Relaxed structures: Ir3Sr on amorphous Al2O3

The learned potential PET-MAD made the oxide and the electrode by melting and quenching. DFT then relaxed the atoms toward forces of 0.1 eV/Å.

A periodic stack of oxide and electrode (Al58Ir37O87Sr12), relaxed in r2SCAN:
194
Lattice="10.5 0 0 0 10.5 0 0 0 26.2156" pbc="T T T"
O 1.812 1.974 0.027
Al 3.228 5.89 0.271
O 6.633 3.305 0.548
O 9.385 4.372 0.52
Al 0.783 0.479 0.574
O 3.913 4.141 0.676
O 6.689 5.779 0.681
O 4.41 1.307 0.843
Al 6.175 1.649 0.85
O 2.098 9.795 0.914
Al 3.922 10.067 0.976
Al 3.224 2.596 1.073
O 1.486 5.905 1.095
Al 1.434 7.823 1.143
Al 6.079 7.433 1.218
Al 7.753 4.519 1.374
O 10.103 8.058 1.391
O 4.383 6.754 1.505
Al 0.04 5.125 1.66
O 5.358 9.319 1.736
O 0.211 1.04 2.183
O 6.573 1.253 2.536
O 9.187 5.944 2.528
O 8.416 9.564 2.672
O 2.776 2.449 2.804
O 6.967 7.461 2.757
Al 8.804 7.749 2.815
O 2.241 7.864 2.779
Al 6.636 9.962 2.841
O 0.625 4.044 2.913
Al 1.005 2.34 3.131
O 7.754 3.946 3.051
Al 3.668 6.753 3.12
Al 9.613 0.19 3.374
O 3.073 5.179 3.573
Al 7.11 2.492 3.893
Al 3.599 3.541 4.041
O 8.565 1.398 4.104
Al 8.526 5.302 4.139
Al 1.404 8.408 4.223
Al 1.282 5.013 4.42
O 6.254 9.387 4.434
O 5.234 2.89 4.506
O 0.055 9.546 4.456
O 4.647 7.262 4.561
O 8.669 7.27 4.598
Al 6.543 7.446 4.571
O 0.514 1.726 4.699
O 6.857 5.635 4.96
O 1.365 6.783 5.023
O 10.037 4.86 5.077
O 2.206 3.666 5.248
O 2.644 9.202 5.184
O 7.881 3.183 5.635
Al 9.303 1.988 5.658
Al 3.762 7.977 5.911
Al 1.545 2.21 6.111
Al 6.198 9.749 6.143
O 3.418 1.666 6.271
Al 5.14 2.317 6.257
Al 10.439 9.891 6.336
Al 7.005 4.576 6.403
Al 8.608 7.34 6.438
O 7.028 8.158 6.429
Al 3.07 10.442 6.427
O 6.2 0.946 6.496
O 9.128 0.47 6.58
Al 1.197 6.991 6.843
O 10.236 8.148 6.807
O 4.526 9.377 6.763
O 1.388 0.356 6.891
O 10.481 2.864 6.867
Al 9.925 4.571 6.892
O 8.409 5.607 7.037
O 5.652 3.749 7.183
O 2.857 7.339 7.236
O 0.634 5.574 7.605
Sr 7.674 1.156 8.568
Sr 4.098 8.357 9.329
Sr 1.007 1.234 9.6
Sr 5.018 3.973 9.828
Sr 0.195 6 9.972
Ir 8.83 3.461 10.548
Ir 9.197 9.413 10.566
Ir 4.609 0.718 10.721
Ir 1.019 8.871 10.791
Ir 7.102 7.855 10.919
Ir 6.908 10.425 11.177
Ir 7.574 5.449 11.313
Ir 8.998 1.249 11.605
Ir 0.623 3.576 11.679
Ir 2.829 2.309 11.867
Ir 2.69 10.243 12.02
Ir 2.874 4.935 12.056
Ir 5.165 6.369 12.069
Ir 2.716 7.496 12.114
Ir 5.05 8.929 12.113
Sr 9.72 7.422 12.917
Sr 6.133 2.361 12.96
Ir 9.024 4.265 13.077
Ir 6.737 5.232 13.683
Ir 9.918 1.918 13.775
Ir 1.84 1.092 13.991
Ir 1.722 3.712 14.035
Ir 4.272 7.647 14.247
Ir 2.002 8.934 14.228
Sr 7.135 9.064 14.301
Ir 4.23 10.379 14.274
Ir 4.144 4.922 14.449
Ir 1.919 6.295 14.364
Ir 3.719 2.396 15.076
Ir 10.243 5.289 15.17
Ir 0.082 10.342 15.234
Ir 8.25 3.447 15.335
Ir 5.972 6.367 15.745
Ir 0.304 7.756 15.655
Ir 8.264 0.955 15.767
Ir 5.82 1.134 15.808
Ir 5.69 3.695 16.089
Ir 8.458 6.997 16.291
Ir 8.991 9.283 16.791
Sr 0.331 2.768 16.913
Sr 2.91 9.85 17.006
Ir 7.719 4.917 17.213
Sr 2.951 5.842 17.233
Al 5.953 3.984 18.583
O 3.601 7.933 18.616
Sr 7.2 0.447 18.708
O 1.418 4.943 19.086
O 0.634 2.219 19.325
O 1.746 10.002 19.261
O 6.692 7.351 19.413
O 4.736 5.311 19.506
Al 4.998 7.267 19.514
O 9.495 10.094 19.736
Al 0.447 0.561 19.828
O 5.997 2.636 19.757
Al 2.781 8.814 20.079
Al 1.317 3.552 20.192
Al 0.693 6.107 20.189
O 9.659 6.987 20.239
Al 7.794 6.808 20.609
O 1.975 7.259 20.755
O 4.528 8.48 20.833
Al 9.608 8.71 20.758
Al 4.184 4.429 20.907
O 2.877 3.178 20.981
O 7.354 0.609 21.285
Al 6.204 2.102 21.436
O 0.541 4.706 21.421
O 8.039 8.377 21.546
O 2.658 9.923 21.642
O 0.022 1.066 21.692
O 7.337 5.555 21.665
O 4.791 0.951 22.065
O 5.12 3.48 22.09
Al 8.828 1.366 22.185
O 0.134 9.007 22.157
Al 4.358 9.584 22.242
O 7.763 2.79 22.307
O 3.757 5.561 22.251
Al 3.573 2.212 22.426
Al 2.725 6.973 22.357
Al 7.36 9.702 22.398
Al 1.266 10.473 22.601
Al 7.579 4.464 22.947
Al 0.329 5.093 23.114
O 2.104 1.447 23.263
O 1.175 6.648 23.275
O 3.584 8.192 23.29
O 5.946 9.423 23.374
O 8.484 0.1 23.475
Al 4.607 4.646 23.586
O 9.165 4.844 23.73
Al 0.288 8.173 23.696
O 3.566 3.234 23.995
O 6.303 4.452 24.229
O 1.418 9.495 24.23
O 0.897 4.004 24.441
Al 2.009 2.635 24.558
O 9.33 2.225 24.834
O 9.564 7.794 24.788
Al 2.934 8.748 24.805
Al 8.563 0.759 25.111
Al 9.71 3.839 25.093
O 4.338 5.675 25.075
Al 6.091 9.541 25.158
O 4.345 9.558 25.527
O 6.871 0.603 25.75
O 2.477 7.511 25.924
Al 5.633 4.653 25.951
O 9.69 10.316 26.125
O 7.15 8.432 26.168
Al 9.045 8.581 26.196

A periodic stack of oxide and electrode (Al58Ir37O87Sr12), relaxed in r2SCAN:
194
Lattice="10.5 0 0 0 10.5 0 0 0 26.8446" pbc="T T T"
O 5.207 2.219 0.302
O 4.556 5.256 0.271
O 0.267 7.235 0.271
O 6.391 10.18 0.436
O 7.321 4.006 0.543
Al 6.323 8.457 0.484
O 0.891 1.507 0.748
Al 5.621 3.932 0.735
Al 1.229 3.263 0.769
Al 2.939 5.263 0.946
O 8.025 8.012 0.978
Al 6.226 1.114 1.312
O 4.92 8.084 1.443
O 0.928 9.43 1.38
Al 8.494 3.359 1.593
O 10.251 3.841 1.636
O 2.753 3.562 1.742
O 7.898 1.666 1.941
Al 0.862 7.708 1.977
O 2.171 6.389 2.071
Al 1.218 0.465 2.192
O 5.38 3.872 2.568
O 9.786 6.868 2.675
O 5.198 1.247 2.778
Al 8.155 7.644 2.77
O 2.757 0.877 2.934
Al 3.851 2.663 2.884
O 6.653 6.615 2.891
Al 10.024 5.117 2.961
Al 5.075 7.491 3.032
O 8.36 4.396 3.068
Al 8.551 0.568 3.177
O 10.333 0.634 3.289
Al 6.651 4.883 3.341
O 7.93 9.398 3.297
Al 4.211 0.072 3.64
O 4.192 6.204 3.893
Al 2.358 6.318 3.873
O 1.474 7.946 3.857
O 0.903 5.155 4.096
O 4.739 8.918 4.123
O 3.302 3.111 4.607
O 8.402 1.019 4.916
O 8.013 7.411 4.911
Al 10.297 0.612 5.133
O 6.727 4.852 5.093
Al 7.998 9.145 5.123
O 4.216 0.742 5.266
Al 0.742 8.603 5.339
O 9.708 9.418 5.348
O 0.327 2.304 5.387
Al 4.36 5.767 5.708
O 2.588 5.948 5.714
O 1.422 10.276 5.683
Al 1.91 3.036 5.794
O 9.479 5.199 5.771
Al 0.767 5.716 5.876
Al 7.894 5.994 5.873
Al 4.44 2.46 5.966
Al 5.097 8.858 5.982
O 6.669 9.679 6.114
Al 9.806 3.51 6.219
Al 2.945 0.256 6.406
O 5.152 7.142 6.45
O 6.091 2.168 6.51
O 0.584 7.34 6.526
Al 7.637 1.191 6.623
O 4.761 4.229 6.569
Al 6.644 3.906 6.685
O 0.943 4.165 6.849
O 2.875 2.008 6.949
O 8.312 3 6.889
O 3.724 9.343 7.006
O 7.347 5.431 7.49
Sr 2.367 7.648 8.211
Sr 5.948 6.808 8.985
Sr 9.507 5.159 9.172
Sr 2.784 2.909 9.749
Sr 10.046 0.082 10.183
Ir 2.616 9.031 10.874
Ir 3.323 6.619 11.065
Ir 0.713 7.218 11.238
Sr 6.508 10.002 11.725
Ir 1.586 4.868 11.766
Ir 8.144 6.503 11.809
Ir 0.621 2.481 11.944
Ir 9.542 4.527 11.921
Ir 2.834 0.725 12.017
Ir 5.63 6.776 11.979
Ir 8.601 2.268 12.296
Sr 5.901 3.837 12.432
Ir 9.121 8.515 12.656
Ir 0.951 9.478 12.655
Ir 2.793 3.128 13.142
Ir 3.624 5.574 13.506
Ir 9.393 0.304 13.6
Ir 4.588 1.204 13.698
Sr 4.04 8.631 13.688
Ir 1.261 1.245 14.097
Ir 7.105 1.452 14.136
Ir 6.968 6.716 14.13
Sr 0.532 6.479 14.306
Ir 7.674 9.139 14.883
Ir 1.534 9.48 15.163
Sr 8.523 3.998 15.276
Ir 5.444 5.253 15.45
Ir 3.099 4.02 15.489
Ir 5.311 2.718 15.655
Ir 5.659 0.018 15.835
Ir 3.159 1.171 15.915
Ir 8.77 0.886 16.03
Ir 3.398 6.667 16.025
Ir 5.756 7.806 16.153
Ir 9.87 9.111 16.302
Ir 8.366 7.115 16.385
Ir 0.494 1.896 16.451
Ir 3.626 9.212 16.696
Ir 0.955 4.215 16.762
Ir 1.455 7.715 17.279
Ir 1.418 10.314 17.542
Ir 10.175 6.124 17.689
Sr 3.2 2.913 18.48
Sr 7.664 9.14 18.594
Al 2.386 6.579 19.303
O 2.562 4.872 19.803
O 9.354 2.634 19.91
O 5.725 9.985 19.9
O 3.884 7.384 20.141
Al 9.648 6.541 20.294
Al 8.017 3.475 20.433
O 8.094 5.297 20.412
O 6.422 2.509 20.486
O 1.181 7.377 20.464
O 8.907 8.139 20.642
Al 4.463 9.024 20.569
O 1.579 2.363 20.719
Al 1.476 9.145 20.732
O 3.037 10.122 20.713
O 0.222 10.417 20.836
Al 6.487 0.702 20.878
Al 10.416 1.736 20.879
O 8.136 0.33 21.029
O 3.872 2.765 21.202
Al 2.809 1.267 21.426
Al 2.417 4.056 21.364
Al 9.229 9.61 21.509
O 5.486 5.242 21.643
Al 5.437 3.404 21.727
Al 4.27 6.615 21.75
Al 7.248 5.442 21.945
O 10.136 6.105 22.081
O 2.728 5.86 22.156
O 4.924 8.292 22.229
O 7.621 3.678 22.288
O 5.692 0.461 22.465
Al 1.249 6.846 22.453
O 1.468 8.645 22.519
O 10.197 2.262 22.634
O 2.082 0.776 22.965
O 2.221 3.548 23.143
O 7.656 6.403 23.277
O 9.656 9.809 23.261
O 5.216 3.042 23.478
Al 8.795 2.96 23.487
Al 0.96 9.947 23.643
Al 1.209 2.179 23.698
Al 5.295 9.475 23.691
Al 6.051 1.537 23.844
Al 9.551 5.959 23.861
O 7.83 1.516 24.19
Al 3.673 3.805 24.232
O 0.806 6.417 24.242
O 7.089 9.208 24.209
O 9.36 4.302 24.381
O 4.239 5.421 24.441
Al 7.32 7.475 24.601
Al 8.542 10.325 24.55
O 5.057 0.524 24.834
O 4.284 8.462 24.792
O 0.509 1.108 24.899
O 8.947 7.234 25.167
O 1.359 9.217 25.224
O 3.115 2.629 25.408
Al 4.508 6.597 25.667
Al 1.263 6.383 25.913
O 6.189 7.243 25.937
Al 2.974 8.903 25.86
Al 4.029 1.292 26.056
O 9.419 9.873 26.09
O 2.86 7.12 26.341
Al 0.761 0.082 26.353
Al 9.342 8.143 26.618
O 2.995 10.495 26.632
O 1.605 4.772 26.67

A periodic stack of oxide and electrode (Al58Ir37O87Sr12), relaxed in r2SCAN:
194
Lattice="10.5 0 0 0 10.5 0 0 0 26.3864" pbc="T T T"
O 1.453 1.79 0.088
Al 1.161 8.583 0.118
O 4.182 3.089 0.325
O 7.587 9.947 0.316
Al 3.312 1.547 0.425
Al 8.938 5.534 0.633
O 5.255 7.841 0.608
O 4.636 0.194 0.776
Al 1.684 5.933 0.754
O 8.298 3.85 0.886
Al 5.766 3.506 0.952
O 7.781 6.687 1.039
Al 3.943 9.058 0.981
Al 9.448 9.968 0.99
O 6.678 2.002 1.136
O 0.795 9.981 1.139
Al 6.335 0.287 1.215
O 0.025 5.432 1.317
O 9.386 1.168 1.401
O 2.101 7.558 1.504
Al 6.222 6.717 1.689
Al 0.869 1.232 1.771
O 5.369 5.117 1.75
Al 8.293 2.4 2.051
O 2.739 1.582 2.213
O 2.218 4.98 2.296
O 9.198 8.979 2.414
O 0.234 2.784 2.693
Al 0.545 4.515 2.821
O 3.721 9.19 2.768
Al 3.886 5.015 2.854
O 6.483 9.988 2.854
Al 2.618 7.827 3.148
O 6.589 7.371 3.335
Al 7.74 8.77 3.389
O 0.663 0.359 3.529
O 7.432 2.486 3.542
O 3.931 6.663 3.537
Al 10.409 9.288 3.749
Al 3.399 2.21 3.752
O 4.305 3.689 3.825
Al 4.949 9.95 3.857
O 1.197 8.078 4.139
O 4.761 1.138 4.32
Al 0.432 1.939 4.308
O 10.284 4.884 4.304
Al 5.293 7.158 4.577
O 8.915 8.837 4.749
O 1.987 2.707 4.79
Al 6.468 1.892 4.859
O 5.058 8.778 5.149
O 9.595 1.695 5.249
O 5.649 5.814 5.618
O 2.133 5.867 5.707
O 7.085 0.514 5.801
Al 1.248 7.349 5.878
Al 2.048 4.144 6.008
Al 9.869 5.058 5.981
O 6.224 2.997 6.252
O 10.069 6.831 6.284
Al 8.703 0.855 6.405
Al 9.006 8.248 6.441
Al 5.05 4.292 6.459
O 8.283 4.79 6.718
Al 7.007 5.983 6.835
O 1.364 8.817 6.754
O 3.495 3.717 6.88
O 0.472 3.919 6.853
O 7.415 7.643 6.853
O 9.347 9.844 7.143
O 0.911 1.143 7.515
Sr 5.994 9.558 7.48
O 8.691 2.192 7.602
Al 7.385 3.429 7.732
O 6.036 4.929 7.889
Al 0.594 9.919 7.874
Al 10.417 2.554 7.958
Sr 2.989 1.898 8.581
Sr 5.174 5.796 10.022
Ir 9.333 8.787 9.971
Ir 5.318 0.534 10.212
Ir 7.126 2.741 10.246
Ir 1.491 8.916 10.16
Ir 0.476 2.943 10.33
Ir 0.114 0.532 10.51
Ir 4.01 8.935 10.457
Ir 8.023 0.464 10.589
Ir 8.957 4.431 10.665
Ir 0.229 6.639 10.757
Ir 6.641 8.818 10.837
Ir 4.666 2.825 10.984
Ir 8.21 6.81 11.024
Ir 2.327 4.439 11.112
Ir 2.597 6.952 11.601
Sr 2.642 0.333 12.623
Ir 4.902 7.941 12.575
Sr 10.032 8.979 12.928
Sr 9.68 2.45 13.019
Sr 6.726 4.355 13.002
Ir 9.614 5.766 12.974
Sr 6.279 0.481 13.117
Ir 3.521 3.382 13.092
Ir 7.315 7.472 13.179
Ir 1.489 4.973 13.676
Ir 4.075 5.702 13.783
Ir 2.652 7.788 13.971
Ir 1.785 2.814 14.987
Ir 5.878 6.731 15.161
Ir 8.585 6.831 15.221
Ir 0.61 6.91 15.231
Ir 0.373 0.875 15.312
Ir 4.316 2.47 15.317
Ir 4.453 8.87 15.324
Ir 7.06 9.016 15.4
Ir 10.212 4.463 15.584
Ir 1.657 9.276 15.602
Ir 8.2 0.862 15.756
Ir 8.072 3.331 15.83
Ir 5.794 4.34 15.819
Ir 5.552 0.541 15.928
Ir 9.566 9.161 15.932
Sr 2.897 5.372 16.725
Al 10.443 7.591 17.633
Sr 7.292 6.903 18.015
Sr 0.268 0.763 18.234
Al 10.385 4.622 18.17
Sr 6.257 2.475 18.29
O 9.581 6.215 18.422
O 1.541 5.182 18.807
O 0.38 8.699 18.944
O 10.143 3.174 19.237
O 4.067 3.845 19.557
O 8.671 0.764 19.731
O 2.104 1.266 19.967
O 7.709 8.32 20.186
Al 8.991 2.41 20.298
Al 2.849 2.824 20.316
O 6.157 5.952 20.257
O 7.624 3.5 20.354
Al 1.864 5.605 20.429
Al 4.642 5.082 20.636
Al 0.716 8.51 20.588
Al 8.401 9.84 20.712
O 2.377 9.101 20.945
O 3.446 6.375 20.961
Al 2.905 0.341 21.235
O 0.785 6.805 21.2
Al 6.691 7.402 21.22
O 2.015 4.038 21.366
Al 7.074 4.759 21.354
O 3.747 1.972 21.636
O 10.018 9.428 21.578
Al 3.538 8.038 21.888
O 5.333 8.287 21.867
O 5.507 4.143 21.963
O 7.223 10.302 21.991
O 9.132 2.01 22.083
O 7.472 6.203 22.378
O 3.862 10.171 22.563
Al 4.881 2.664 22.811
O 9.729 4.831 22.805
Al 0.302 6.217 22.798
Al 5.638 9.979 22.811
Al 7.858 1.157 23.162
Al 2.174 3.901 23.158
O 6.05 1.441 23.314
Al 9.777 3.153 23.271
Al 10.146 9.385 23.386
O 1.783 5.569 23.486
O 9.806 7.525 23.492
O 2.866 8.01 23.534
O 0.964 2.71 23.746
O 3.763 3.591 23.874
Al 8.372 6.478 23.91
O 8.68 10.235 24.028
O 1.056 10.268 23.979
Al 3.331 9.702 24.336
O 8.446 2.606 24.359
O 5.202 9.266 24.447
O 4.572 6.286 24.72
Al 2.672 6.598 24.692
O 7.303 7.683 24.721
Al 1.502 1.295 24.796
O 3.229 0.94 24.933
O 8.674 5.3 25.214
Al 5.548 7.677 25.174
Al 8.189 9.101 25.324
Al 4.303 4.464 25.392
Al 7.821 3.748 25.519
O 6.122 4.112 25.631
O 1.2 7.013 25.671
O 2.806 5.219 25.972
O 9.802 8.848 25.966
O 2.87 9.028 25.96
